Relaxed structures: P212121 BeO2H2(001) on Fm-3m PbSe(110)

4 cells of BeO2H2(001) on 3 of PbSe(110), with [100] along [1-10]; the film is strained by +1.0% and −2.0% in the plane and +0.8% along its normal. The learned potential PET-MAD placed the film on the substrate, for up to three pairs of terminations. DFT then relaxed up to 6 Å on each side of the interface, with the rest of the substrate held and the rest of the film rigid, and the same atoms of each slab alone.

The interface (40 Be, 80 H, 80 O, 33 Pb and 33 Se atoms), relaxed in r2SCAN+rVV10:
266
Lattice="4.3452 0 0 0 18.4351 0 0 0 53.76" pbc="T T F"
Se 4.342 2.986 6.543
Se 4.342 9.132 6.543
Se 4.342 15.276 6.543
Pb 0.002 0.197 6.581
Pb 0.002 6.342 6.581
Pb 0.002 12.487 6.581
Pb 2.17 3.083 8.487
Se 2.174 6.138 8.511
Pb 2.17 9.228 8.487
Se 2.174 12.283 8.511
Pb 2.17 15.373 8.487
Se 2.174 18.428 8.511
Pb 0.001 0.026 10.895
Se 0.002 3.039 10.895
Pb 0.001 6.171 10.895
Se 0.002 9.184 10.895
Pb 0.001 12.316 10.895
Se 0.002 15.33 10.895
Se 2.173 0 12.977
Pb 2.173 3.072 12.977
Se 2.173 6.145 12.977
Pb 2.173 9.217 12.977
Se 2.173 12.29 12.977
Pb 2.173 15.363 12.977
Pb 0 0 15.149
Se 0 3.072 15.149
Pb 0 6.145 15.149
Se 0 9.217 15.149
Pb 0 12.29 15.149
Se 0 15.363 15.149
Se 2.173 0 17.322
Pb 2.173 3.072 17.322
Se 2.173 6.145 17.322
Pb 2.173 9.217 17.322
Se 2.173 12.29 17.322
Pb 2.173 15.363 17.322
Pb 0 0 19.494
Se 0 3.072 19.494
Pb 0 6.145 19.494
Se 0 9.217 19.494
Pb 0 12.29 19.494
Se 0 15.363 19.494
Se 2.173 0 21.667
Pb 2.173 3.072 21.667
Se 2.173 6.145 21.667
Pb 2.173 9.217 21.667
Se 2.173 12.29 21.667
Pb 2.173 15.363 21.667
Se 0.005 3.063 23.746
Pb 0.024 0.111 23.769
Pb 0.013 6.287 23.782
Se 4.324 9.21 23.816
Pb 0.03 12.414 23.756
Se 4.344 15.365 23.777
Se 2.206 12.437 26.022
Se 2.201 0.146 26.127
Pb 2.153 3.261 26.062
Pb 2.192 15.526 26.128
Se 2.222 6.337 26.22
Pb 2.191 9.409 26.197
Se 4.335 3.182 28.008
Pb 0.124 12.606 27.994
Pb 0.105 0.266 28.098
Se 4.342 15.439 28.126
Pb 0.118 6.588 28.172
Se 4.3 9.419 28.228
H 1.679 3.349 29.563
H 2.149 16.563 29.609
O 1.971 17.416 30.029
H 2.307 11.564 30.054
O 2.062 12.504 30.07
O 2.076 7.737 30.169
O 2.045 3.188 30.449
H 2.372 6.836 30.386
H 2.495 1.599 30.803
Be 3.153 8.675 30.771
H 0.707 12.385 31.046
Be 3.052 13.268 30.962
H 0.632 17.029 31.004
Be 3.06 17.934 30.959
Be 3.151 4.015 31.08
H 0.788 7.801 31.052
O 3.064 0.973 31.303
H 0.785 3.179 31.29
O 2.816 10.093 31.37
O 2.889 5.51 31.459
O 2.792 14.679 31.481
O 4.275 7.878 31.581
O 4.229 12.439 31.598
O 4.177 17.036 31.591
H 1.901 10.145 31.717
H 1.857 14.851 31.706
O 4.289 3.288 31.84
H 1.975 5.576 31.833
Be 3.79 6.55 32.389
Be 3.713 11.079 32.355
Be 3.693 15.712 32.385
Be 3.768 1.859 32.466
H 0.571 0.053 32.719
H 0.448 4.705 32.804
H 0.417 9.26 32.761
H 0.416 13.892 32.826
O 0.674 5.653 32.931
O 0.59 10.203 32.945
O 0.578 14.837 32.969
O 0.528 0.936 33.104
O 2.765 2.347 33.646
O 2.828 7 33.631
O 2.764 11.585 33.579
O 2.76 16.218 33.612
H 2.557 3.286 33.787
H 2.609 7.939 33.785
H 2.578 12.527 33.761
H 2.58 17.161 33.809
Be 1.563 1.428 34.2
Be 1.604 6.073 34.203
Be 1.567 10.661 34.182
Be 1.571 15.288 34.194
H 4.155 2.486 34.798
H 4.155 7.094 34.798
H 4.155 11.703 34.798
H 4.155 16.312 34.798
O 2.154 0.105 34.893
O 2.154 4.714 34.893
O 2.154 9.323 34.893
O 2.154 13.932 34.893
O 0.698 2.41 35.213
O 0.698 7.019 35.213
O 0.698 11.628 35.213
O 0.698 16.237 35.213
H 3.043 0.179 35.305
H 3.043 4.787 35.305
H 3.043 9.396 35.305
H 3.043 14.005 35.305
Be 1.266 3.762 35.907
Be 1.266 8.371 35.907
Be 1.266 12.98 35.907
Be 1.266 17.589 35.907
H 0.274 0.995 36.303
H 0.274 5.604 36.303
H 0.274 10.213 36.303
H 0.274 14.822 36.303
O 0.044 0.064 36.46
O 0.044 4.673 36.46
O 0.044 9.282 36.46
O 0.044 13.89 36.46
O 2.215 3.321 37.151
O 2.215 7.929 37.151
O 2.215 12.538 37.151
O 2.215 17.147 37.151
H 2.443 2.388 37.303
H 2.443 6.997 37.303
H 2.443 11.606 37.303
H 2.443 16.215 37.303
Be 3.438 4.23 37.703
Be 3.438 8.839 37.703
Be 3.438 13.448 37.703
Be 3.438 18.056 37.703
H 0.864 3.203 38.305
H 0.864 7.811 38.305
H 0.864 12.42 38.305
H 0.864 17.029 38.305
O 2.876 0.97 38.405
O 2.876 5.579 38.405
O 2.876 10.188 38.405
O 2.876 14.797 38.405
O 4.322 3.278 38.719
O 4.322 7.887 38.719
O 4.322 12.496 38.719
O 4.322 17.104 38.719
H 1.988 0.893 38.818
H 1.988 5.502 38.818
H 1.988 10.111 38.818
H 1.988 14.72 38.818
Be 3.761 1.925 39.417
Be 3.761 6.534 39.417
Be 3.761 11.142 39.417
Be 3.761 15.751 39.417
H 0.408 0.078 39.818
H 0.408 4.686 39.818
H 0.408 9.295 39.818
H 0.408 13.904 39.818
O 0.634 1.01 39.969
O 0.634 5.619 39.969
O 0.634 10.227 39.969
O 0.634 14.836 39.969
O 2.808 2.365 40.66
O 2.808 6.973 40.66
O 2.808 11.582 40.66
O 2.808 16.191 40.66
H 2.575 3.295 40.811
H 2.575 7.904 40.811
H 2.575 12.513 40.811
H 2.575 17.122 40.811
Be 1.585 1.456 41.212
Be 1.585 6.064 41.212
Be 1.585 10.673 41.212
Be 1.585 15.282 41.212
H 4.155 2.486 41.81
H 4.155 7.094 41.81
H 4.155 11.703 41.81
H 4.155 16.312 41.81
O 2.154 0.105 41.905
O 2.154 4.714 41.905
O 2.154 9.323 41.905
O 2.154 13.932 41.905
O 0.698 2.41 42.225
O 0.698 7.019 42.225
O 0.698 11.628 42.225
O 0.698 16.237 42.225
H 3.043 0.179 42.317
H 3.043 4.787 42.317
H 3.043 9.396 42.317
H 3.043 14.005 42.317
Be 1.267 3.76 42.923
Be 1.267 8.369 42.923
Be 1.267 12.978 42.923
Be 1.267 17.587 42.923
H 0.262 1.011 43.333
H 0.262 5.62 43.333
H 0.262 10.229 43.333
H 0.262 14.837 43.333
O 0.052 0.07 43.48
O 0.052 4.679 43.48
O 0.052 9.288 43.48
O 0.052 13.896 43.48
O 2.231 3.312 44.152
O 2.231 7.921 44.152
O 2.231 12.53 44.152
O 2.231 17.138 44.152
H 2.401 2.369 44.311
H 2.401 6.977 44.311
H 2.401 11.586 44.311
H 2.401 16.195 44.311
Be 3.451 4.195 44.719
Be 3.451 8.804 44.719
Be 3.451 13.413 44.719
Be 3.451 18.021 44.719
H 0.923 3.348 45.429
H 0.923 7.956 45.429
H 0.923 12.565 45.429
H 0.923 17.174 45.429
O 2.949 0.931 45.472
O 2.949 5.54 45.472
O 2.949 10.149 45.472
O 2.949 14.757 45.472
O 4.333 3.191 45.656
O 4.333 7.8 45.656
O 4.333 12.408 45.656
O 4.333 17.017 45.656
H 2.121 0.905 46.059
Be 4.128 1.726 46.108
H 2.121 5.514 46.059
Be 4.128 6.335 46.108
H 2.121 10.122 46.059
Be 4.128 10.943 46.108
H 2.121 14.731 46.059
Be 4.128 15.552 46.108
O 0.866 1.071 46.926
O 0.866 5.679 46.926
O 0.866 10.288 46.926
O 0.866 14.897 46.926
H 0.64 0.18 47.205
H 0.64 4.789 47.205
H 0.64 9.397 47.205
H 0.64 14.006 47.205

The strained slab of P212121 BeO2H2(001) alone (40 Be, 80 H and 80 O atoms), relaxed in r2SCAN+rVV10:
200
Lattice="4.3452 0 0 0 18.4351 0 0 0 30.72" pbc="T T F"
H 2.24 2.58 6.703
H 2.239 7.188 6.705
H 2.24 11.797 6.703
H 2.239 16.406 6.704
O 2.007 3.467 6.988
O 2.007 8.076 6.989
O 2.007 12.684 6.988
O 2.007 17.294 6.988
Be 3.088 4.126 7.811
Be 3.088 8.736 7.811
Be 3.088 13.344 7.81
Be 3.088 17.952 7.811
H 0.743 3.302 7.86
H 0.743 7.91 7.861
H 0.743 12.52 7.861
H 0.744 17.128 7.861
O 2.876 0.978 8.266
O 2.876 5.587 8.266
O 2.876 10.196 8.266
O 2.876 14.805 8.266
H 1.943 1.135 8.506
O 4.265 3.33 8.452
H 1.943 5.744 8.507
O 4.265 7.939 8.452
H 1.943 10.353 8.506
O 4.265 12.548 8.452
H 1.943 14.961 8.506
O 4.265 17.156 8.453
Be 3.762 1.982 9.204
Be 3.762 6.591 9.204
Be 3.762 11.2 9.204
Be 3.762 15.809 9.205
H 0.467 0.151 9.601
H 0.467 4.76 9.601
H 0.467 9.369 9.602
H 0.467 13.977 9.602
O 0.635 1.095 9.772
O 0.635 5.704 9.772
O 0.635 10.313 9.772
O 0.635 14.921 9.772
O 2.812 2.466 10.441
O 2.812 7.076 10.441
O 2.813 11.685 10.442
O 2.813 16.294 10.441
H 2.607 3.407 10.603
H 2.606 8.016 10.603
H 2.607 12.625 10.604
H 2.607 17.234 10.603
Be 1.601 1.542 11.001
Be 1.601 6.151 11.001
Be 1.602 10.76 11.001
Be 1.602 15.369 11.001
H 4.173 2.575 11.605
H 4.173 7.184 11.605
H 4.173 11.792 11.605
H 4.173 16.401 11.605
O 2.172 0.195 11.699
O 2.172 4.804 11.699
O 2.172 9.412 11.699
O 2.172 14.021 11.699
O 0.716 2.5 12.019
O 0.716 7.108 12.019
O 0.716 11.717 12.019
O 0.716 16.326 12.019
H 3.061 0.268 12.111
H 3.061 4.877 12.111
H 3.061 9.486 12.111
H 3.061 14.095 12.111
Be 1.284 3.852 12.713
Be 1.284 8.46 12.713
Be 1.284 13.069 12.713
Be 1.284 17.678 12.713
H 0.292 1.085 13.11
H 0.292 5.694 13.11
H 0.292 10.302 13.11
H 0.292 14.911 13.11
O 0.063 0.153 13.266
O 0.063 4.762 13.266
O 0.063 9.371 13.266
O 0.063 13.98 13.266
O 2.233 3.41 13.957
O 2.233 8.019 13.957
O 2.233 12.628 13.957
O 2.233 17.236 13.957
H 2.461 2.478 14.109
H 2.461 7.087 14.109
H 2.461 11.695 14.109
H 2.461 16.304 14.109
Be 3.456 4.319 14.509
Be 3.456 8.928 14.509
Be 3.456 13.537 14.509
Be 3.456 18.146 14.509
H 0.883 3.292 15.111
H 0.883 7.901 15.111
H 0.883 12.51 15.111
H 0.883 17.119 15.111
O 2.894 1.06 15.211
O 2.894 5.668 15.211
O 2.894 10.277 15.211
O 2.894 14.886 15.211
O 4.34 3.368 15.525
O 4.34 7.976 15.525
O 4.34 12.585 15.525
O 4.34 17.194 15.525
H 2.006 0.983 15.624
H 2.006 5.592 15.624
H 2.006 10.2 15.624
H 2.006 14.809 15.624
Be 3.78 2.014 16.223
Be 3.78 6.623 16.223
Be 3.78 11.232 16.223
Be 3.78 15.841 16.223
H 0.427 0.167 16.625
H 0.427 4.776 16.625
H 0.427 9.385 16.625
H 0.427 13.993 16.625
O 0.653 1.099 16.775
O 0.653 5.708 16.775
O 0.653 10.317 16.775
O 0.653 14.926 16.775
O 2.827 2.454 17.466
O 2.827 7.063 17.466
O 2.827 11.671 17.466
O 2.827 16.28 17.466
H 2.593 3.385 17.618
H 2.593 7.994 17.618
H 2.593 12.602 17.618
H 2.593 17.211 17.618
Be 1.603 1.545 18.018
Be 1.603 6.154 18.018
Be 1.603 10.762 18.018
Be 1.603 15.371 18.018
H 4.173 2.575 18.617
H 4.173 7.184 18.617
H 4.173 11.792 18.617
H 4.173 16.401 18.617
O 2.172 0.195 18.712
O 2.172 4.804 18.712
O 2.172 9.412 18.712
O 2.172 14.021 18.712
O 0.716 2.5 19.031
O 0.716 7.108 19.031
O 0.716 11.717 19.031
O 0.716 16.326 19.031
H 3.061 0.268 19.123
H 3.061 4.877 19.123
H 3.061 9.486 19.123
H 3.061 14.095 19.123
Be 1.286 3.85 19.729
Be 1.286 8.459 19.729
Be 1.286 13.067 19.729
Be 1.286 17.676 19.729
H 0.281 1.1 20.139
H 0.281 5.709 20.139
H 0.281 10.318 20.139
H 0.281 14.927 20.139
O 0.07 0.159 20.286
O 0.07 4.768 20.286
O 0.07 9.377 20.286
O 0.07 13.986 20.286
O 2.249 3.401 20.958
O 2.249 8.01 20.958
O 2.249 12.619 20.958
O 2.249 17.228 20.958
H 2.42 2.458 21.117
H 2.42 7.067 21.117
H 2.42 11.675 21.117
H 2.42 16.284 21.117
Be 3.469 4.284 21.526
Be 3.469 8.893 21.526
Be 3.469 13.502 21.526
Be 3.469 18.111 21.526
H 0.941 3.437 22.235
H 0.941 8.046 22.235
H 0.941 12.655 22.235
H 0.941 17.263 22.235
O 2.967 1.02 22.278
O 2.967 5.629 22.278
O 2.967 10.238 22.278
O 2.967 14.847 22.278
O 0.006 3.28 22.463
O 0.006 7.889 22.463
O 0.006 12.498 22.463
O 0.006 17.107 22.463
H 2.14 0.994 22.866
Be 4.146 1.815 22.915
H 2.14 5.603 22.866
Be 4.146 6.424 22.915
H 2.14 10.212 22.866
Be 4.146 11.033 22.915
H 2.14 14.821 22.866
Be 4.146 15.641 22.915
O 0.884 1.16 23.733
O 0.884 5.769 23.733
O 0.884 10.377 23.733
O 0.884 14.986 23.733
H 0.658 0.269 24.011
H 0.658 4.878 24.011
H 0.658 9.487 24.011
H 0.658 14.096 24.011

The interface (40 Be, 80 H, 80 O, 33 Pb and 33 Se atoms), relaxed in r2SCAN+rVV10:
266
Lattice="4.3452 0 0 0 18.4351 0 0 0 56" pbc="T T F"
Se 4.342 2.986 7.344
Se 4.342 9.132 7.344
Se 4.342 15.276 7.344
Pb 0.002 0.197 7.382
Pb 0.002 6.342 7.382
Pb 0.002 12.487 7.382
Pb 2.17 3.083 9.288
Se 2.174 6.138 9.312
Pb 2.17 9.228 9.288
Se 2.174 12.283 9.312
Pb 2.17 15.373 9.288
Se 2.174 18.428 9.312
Pb 0.001 0.026 11.695
Se 0.002 3.039 11.696
Pb 0.001 6.171 11.695
Se 0.002 9.184 11.696
Pb 0.001 12.316 11.695
Se 0.002 15.33 11.696
Se 2.173 0 13.777
Pb 2.173 3.072 13.777
Se 2.173 6.145 13.777
Pb 2.173 9.217 13.777
Se 2.173 12.29 13.777
Pb 2.173 15.363 13.777
Pb 0 0 15.95
Se 0 3.072 15.95
Pb 0 6.145 15.95
Se 0 9.217 15.95
Pb 0 12.29 15.95
Se 0 15.363 15.95
Se 2.173 0 18.123
Pb 2.173 3.072 18.123
Se 2.173 6.145 18.123
Pb 2.173 9.217 18.123
Se 2.173 12.29 18.123
Pb 2.173 15.363 18.123
Pb 0 0 20.295
Se 0 3.072 20.295
Pb 0 6.145 20.295
Se 0 9.217 20.295
Pb 0 12.29 20.295
Se 0 15.363 20.295
Se 2.173 0 22.468
Pb 2.173 3.072 22.468
Se 2.173 6.145 22.468
Pb 2.173 9.217 22.468
Se 2.173 12.29 22.468
Pb 2.173 15.363 22.468
Pb 4.292 0.107 24.545
Se 0.019 9.155 24.539
Se 0.014 3.045 24.569
Pb 4.34 6.191 24.563
Pb 4.305 12.37 24.581
Se 0.017 15.306 24.601
Se 2.142 18.422 26.782
Pb 2.141 9.293 26.852
Pb 2.139 15.39 26.933
Pb 2.141 3.094 27.01
Se 2.136 6.157 27.018
Se 2.067 12.322 26.986
Pb 4.129 0.053 28.77
Se 0.03 9.225 28.795
Se 0.013 2.901 28.944
Pb 4.294 6.419 28.935
Pb 4.07 12.499 28.998
Se 0.038 15.33 28.986
H 1.659 13.993 30.444
H 1.547 4.257 30.506
H 1.642 0.269 30.567
H 1.542 9.047 30.606
O 2.492 18.372 30.879
O 2.379 13.59 30.961
O 2.313 4.277 31.092
O 2.245 8.877 31.252
H 2.06 16.768 31.743
H 2.001 12.199 31.821
Be 2.965 14.747 31.788
Be 2.978 0.962 31.914
H 2.117 2.969 31.873
Be 2.714 5.44 31.944
H 1.979 7.565 31.883
Be 2.793 10.082 31.949
O 1.807 6.629 32.233
O 1.934 11.327 32.271
O 2.077 15.94 32.261
O 2.097 2.106 32.398
O 4.205 0.641 32.781
O 4.152 14.495 32.751
O 3.946 5.265 32.891
O 4.036 9.918 32.861
H 0.044 13.565 32.941
H 4.254 4.342 32.986
H 4.332 8.992 32.961
H 0.085 18.14 32.959
Be 0.981 1.65 33.436
Be 0.813 6.25 33.42
Be 0.879 10.889 33.413
Be 0.971 15.479 33.364
O 0.308 2.925 34.143
O 0.267 7.578 34.148
O 0.288 12.203 34.133
H 2.695 14.351 34.147
O 0.338 16.775 34.102
H 2.709 0.518 34.234
H 2.596 5.188 34.161
H 2.651 9.791 34.185
O 1.777 14.471 34.438
H 3.77 16.674 34.43
O 1.785 0.63 34.502
H 3.738 2.837 34.471
O 1.679 5.266 34.479
H 3.714 7.507 34.53
O 1.727 9.884 34.47
H 3.736 12.108 34.508
Be 1.147 3.901 35.168
Be 1.152 8.52 35.162
Be 1.166 13.135 35.163
Be 1.167 17.727 35.175
H 2.16 2.054 35.603
H 2.145 6.665 35.583
H 2.149 11.273 35.586
H 2.173 15.879 35.581
O 2.376 2.995 35.722
O 2.376 7.604 35.722
O 2.376 12.213 35.722
O 2.376 16.821 35.722
O 0.205 4.349 36.413
O 0.205 8.958 36.413
O 0.205 13.567 36.413
O 0.205 18.176 36.413
H 4.317 0.671 36.564
H 4.317 5.28 36.564
H 4.317 9.889 36.564
H 4.317 14.498 36.564
Be 3.326 3.441 36.965
Be 3.326 8.049 36.965
Be 3.326 12.658 36.965
Be 3.326 17.267 36.965
H 1.551 4.471 37.563
H 1.551 9.079 37.563
H 1.551 13.688 37.563
H 1.551 18.297 37.563
O 3.895 2.09 37.658
O 3.895 6.699 37.658
O 3.895 11.308 37.658
O 3.895 15.917 37.658
O 2.44 4.395 37.978
O 2.44 9.004 37.978
O 2.44 13.613 37.978
O 2.44 18.222 37.978
H 0.439 2.164 38.07
H 0.439 6.772 38.07
H 0.439 11.381 38.07
H 0.439 15.99 38.07
Be 3.008 1.139 38.672
Be 3.008 5.747 38.672
Be 3.008 10.356 38.672
Be 3.008 14.965 38.672
H 2.016 2.98 39.068
H 2.016 7.589 39.068
H 2.016 12.198 39.068
H 2.016 16.807 39.068
O 1.786 2.049 39.225
O 1.786 6.658 39.225
O 1.786 11.267 39.225
O 1.786 15.875 39.225
O 3.956 0.697 39.916
O 3.956 5.306 39.916
O 3.956 9.914 39.916
O 3.956 14.523 39.916
H 4.184 4.373 40.068
H 4.184 8.982 40.068
H 4.184 13.591 40.068
H 4.184 18.2 40.068
Be 0.834 1.606 40.468
Be 0.834 6.215 40.468
Be 0.834 10.824 40.468
Be 0.834 15.433 40.468
H 2.606 0.579 41.07
H 2.606 5.188 41.07
H 2.606 9.796 41.07
H 2.606 14.405 41.07
O 0.272 2.955 41.17
O 0.272 7.564 41.17
O 0.272 12.173 41.17
O 0.272 16.782 41.17
O 1.718 0.654 41.484
O 1.718 5.263 41.484
O 1.718 9.872 41.484
O 1.718 14.481 41.484
H 3.729 2.878 41.583
H 3.729 7.487 41.583
H 3.729 12.096 41.583
H 3.729 16.705 41.583
Be 1.158 3.91 42.182
Be 1.158 8.519 42.182
Be 1.158 13.127 42.182
Be 1.158 17.736 42.182
H 2.15 2.063 42.583
H 2.15 6.671 42.583
H 2.15 11.28 42.583
H 2.15 15.889 42.583
O 2.376 2.995 42.734
O 2.376 7.604 42.734
O 2.376 12.213 42.734
O 2.376 16.821 42.734
O 0.205 4.349 43.425
O 0.205 8.958 43.425
O 0.205 13.567 43.425
O 0.205 18.176 43.425
H 4.317 0.671 43.576
H 4.317 5.28 43.576
H 4.317 9.889 43.576
H 4.317 14.498 43.576
Be 3.331 3.435 43.976
Be 3.331 8.044 43.976
Be 3.331 12.653 43.976
Be 3.331 17.262 43.976
O 3.907 2.081 44.661
H 1.575 4.478 44.654
O 3.907 6.689 44.661
H 1.575 9.087 44.654
O 3.907 11.298 44.661
H 1.575 13.696 44.654
O 3.907 15.907 44.661
H 1.575 18.305 44.654
H 0.481 2.179 44.961
O 2.478 4.389 45.012
H 0.481 6.788 44.961
O 2.478 8.998 45.012
H 0.481 11.396 44.961
O 2.478 13.606 45.012
H 0.481 16.005 44.961
O 2.478 18.215 45.012
Be 3.071 1.094 45.737
Be 3.071 5.703 45.737
Be 3.071 10.312 45.737
Be 3.071 14.92 45.737
H 2.158 3.009 46.142
H 2.158 7.617 46.142
H 2.158 12.226 46.142
H 2.158 16.835 46.142
O 1.882 2.082 46.279
O 1.882 6.69 46.279
O 1.882 11.299 46.279
O 1.882 15.908 46.279
O 4.114 0.693 46.883
O 4.114 5.302 46.883
O 4.114 9.911 46.883
O 4.114 14.52 46.883
Be 0.66 1.897 47.222
Be 0.66 6.506 47.222
Be 0.66 11.115 47.222
Be 0.66 15.723 47.222
H 4.245 4.412 47.311
H 4.245 9.021 47.311
H 4.245 13.629 47.311
H 4.245 18.238 47.311
O 0.241 3.055 48.087
O 0.241 7.664 48.087
O 0.241 12.272 48.087
O 0.241 16.881 48.087
H 3.808 2.893 48.622
H 3.808 7.502 48.622
H 3.808 12.111 48.622
H 3.808 16.72 48.622

The strained slab of P212121 BeO2H2(001) alone (40 Be, 80 H and 80 O atoms), relaxed in r2SCAN+rVV10:
200
Lattice="4.3452 0 0 0 18.4351 0 0 0 32" pbc="T T F"
H 1.632 4.456 6.932
H 1.626 9.063 6.933
H 1.633 13.674 6.937
H 1.632 18.278 6.929
O 2.406 4.288 7.472
O 2.401 8.897 7.474
O 2.407 13.507 7.477
O 2.406 18.112 7.47
H 2.062 2.918 8.247
H 2.062 7.53 8.247
H 2.058 12.139 8.248
Be 2.831 0.831 8.343
Be 2.828 5.444 8.344
Be 2.825 10.052 8.346
Be 2.829 14.663 8.349
H 2.063 16.75 8.254
O 1.941 2.035 8.693
O 1.938 6.648 8.694
O 1.936 11.256 8.696
O 1.94 15.867 8.7
O 4.051 0.644 9.287
O 4.048 5.253 9.288
O 4.046 9.866 9.29
O 4.049 14.472 9.292
H 4.327 4.327 9.43
H 4.325 8.94 9.431
H 4.329 13.546 9.434
H 4.331 18.154 9.429
Be 0.89 1.639 9.835
Be 0.887 6.249 9.835
Be 0.886 10.859 9.838
Be 0.889 15.466 9.84
H 2.653 0.551 10.605
O 0.297 2.949 10.562
H 2.646 5.16 10.608
O 0.293 7.556 10.566
H 2.646 9.768 10.608
O 0.293 12.167 10.567
H 2.653 14.38 10.613
O 0.297 16.774 10.568
O 1.731 0.641 10.901
H 3.741 2.868 10.928
O 1.725 5.251 10.903
H 3.737 7.473 10.93
O 1.725 9.859 10.903
H 3.736 12.086 10.932
O 1.731 14.47 10.907
H 3.741 16.692 10.933
Be 1.152 3.9 11.596
Be 1.151 8.508 11.596
Be 1.153 13.119 11.597
Be 1.153 17.729 11.597
H 2.147 2.048 12.015
H 2.148 6.657 12.015
H 2.148 11.265 12.014
H 2.148 15.874 12.015
O 2.37 2.988 12.149
O 2.37 7.597 12.149
O 2.37 12.206 12.149
O 2.37 16.814 12.149
O 0.199 4.343 12.84
O 0.199 8.951 12.84
O 0.199 13.56 12.84
O 0.199 18.169 12.84
H 4.311 0.664 12.991
H 4.311 5.273 12.991
H 4.311 9.882 12.991
H 4.311 14.491 12.991
Be 3.32 3.433 13.392
Be 3.32 8.042 13.392
Be 3.32 12.651 13.392
Be 3.32 17.26 13.392
H 1.545 4.464 13.991
H 1.545 9.072 13.991
H 1.545 13.681 13.991
H 1.545 18.29 13.991
O 3.889 2.083 14.085
O 3.889 6.692 14.085
O 3.889 11.301 14.085
O 3.889 15.91 14.085
O 2.433 4.388 14.405
O 2.433 8.997 14.405
O 2.433 13.606 14.405
O 2.433 18.215 14.405
H 0.433 2.157 14.497
H 0.433 6.766 14.497
H 0.433 11.374 14.497
H 0.433 15.983 14.497
Be 3.002 1.132 15.1
Be 3.002 5.74 15.1
Be 3.002 10.349 15.1
Be 3.002 14.958 15.1
H 2.01 2.973 15.496
H 2.01 7.582 15.496
H 2.01 12.191 15.496
H 2.01 16.8 15.496
O 1.78 2.042 15.652
O 1.78 6.651 15.652
O 1.78 11.26 15.652
O 1.78 15.868 15.652
O 3.95 0.69 16.343
O 3.95 5.299 16.343
O 3.95 9.907 16.343
O 3.95 14.516 16.343
H 4.178 4.366 16.495
H 4.178 8.975 16.495
H 4.178 13.584 16.495
H 4.178 18.193 16.495
Be 0.828 1.599 16.895
Be 0.828 6.208 16.895
Be 0.828 10.817 16.895
Be 0.828 15.426 16.895
H 2.6 0.572 17.497
H 2.6 5.181 17.497
H 2.6 9.79 17.497
H 2.6 14.398 17.497
O 0.266 2.948 17.597
O 0.266 7.557 17.597
O 0.266 12.166 17.597
O 0.266 16.775 17.597
O 1.712 0.647 17.911
O 1.712 5.256 17.911
O 1.712 9.865 17.911
O 1.712 14.474 17.911
H 3.723 2.871 18.01
H 3.723 7.48 18.01
H 3.723 12.089 18.01
H 3.723 16.698 18.01
Be 1.152 3.903 18.609
Be 1.152 8.512 18.609
Be 1.152 13.12 18.609
Be 1.152 17.729 18.609
H 2.144 2.056 19.011
H 2.144 6.664 19.011
H 2.144 11.273 19.011
H 2.144 15.882 19.011
O 2.37 2.988 19.161
O 2.37 7.597 19.161
O 2.37 12.206 19.161
O 2.37 16.814 19.161
O 0.199 4.343 19.852
O 0.199 8.951 19.852
O 0.199 13.56 19.852
O 0.199 18.169 19.852
H 4.311 0.664 20.004
H 4.311 5.273 20.004
H 4.311 9.882 20.004
H 4.311 14.491 20.004
Be 3.325 3.429 20.403
Be 3.325 8.037 20.403
Be 3.325 12.646 20.403
Be 3.325 17.255 20.403
O 3.901 2.074 21.088
H 1.569 4.471 21.081
O 3.901 6.682 21.088
H 1.569 9.08 21.081
O 3.901 11.291 21.088
H 1.569 13.689 21.081
O 3.901 15.9 21.088
H 1.569 18.298 21.081
H 0.475 2.172 21.388
O 2.473 4.382 21.439
H 0.475 6.781 21.388
O 2.473 8.991 21.439
H 0.475 11.389 21.388
O 2.473 13.599 21.439
H 0.475 15.998 21.388
O 2.473 18.208 21.439
Be 3.065 1.087 22.164
Be 3.065 5.696 22.164
Be 3.065 10.304 22.164
Be 3.065 14.913 22.164
H 2.152 3.002 22.57
H 2.152 7.611 22.57
H 2.152 12.219 22.57
H 2.152 16.828 22.57
O 1.876 2.075 22.706
O 1.876 6.683 22.706
O 1.876 11.292 22.706
O 1.876 15.901 22.706
O 4.108 0.686 23.31
O 4.108 5.295 23.31
O 4.108 9.904 23.31
O 4.108 14.513 23.31
Be 0.654 1.89 23.65
Be 0.654 6.499 23.65
Be 0.654 11.108 23.65
Be 0.654 15.716 23.65
H 4.239 4.405 23.739
H 4.239 9.014 23.739
H 4.239 13.622 23.739
H 4.239 18.231 23.739
O 0.235 3.048 24.515
O 0.235 7.657 24.515
O 0.235 12.265 24.515
O 0.235 16.874 24.515
H 3.802 2.886 25.05
H 3.802 7.495 25.05
H 3.802 12.104 25.05
H 3.802 16.712 25.05
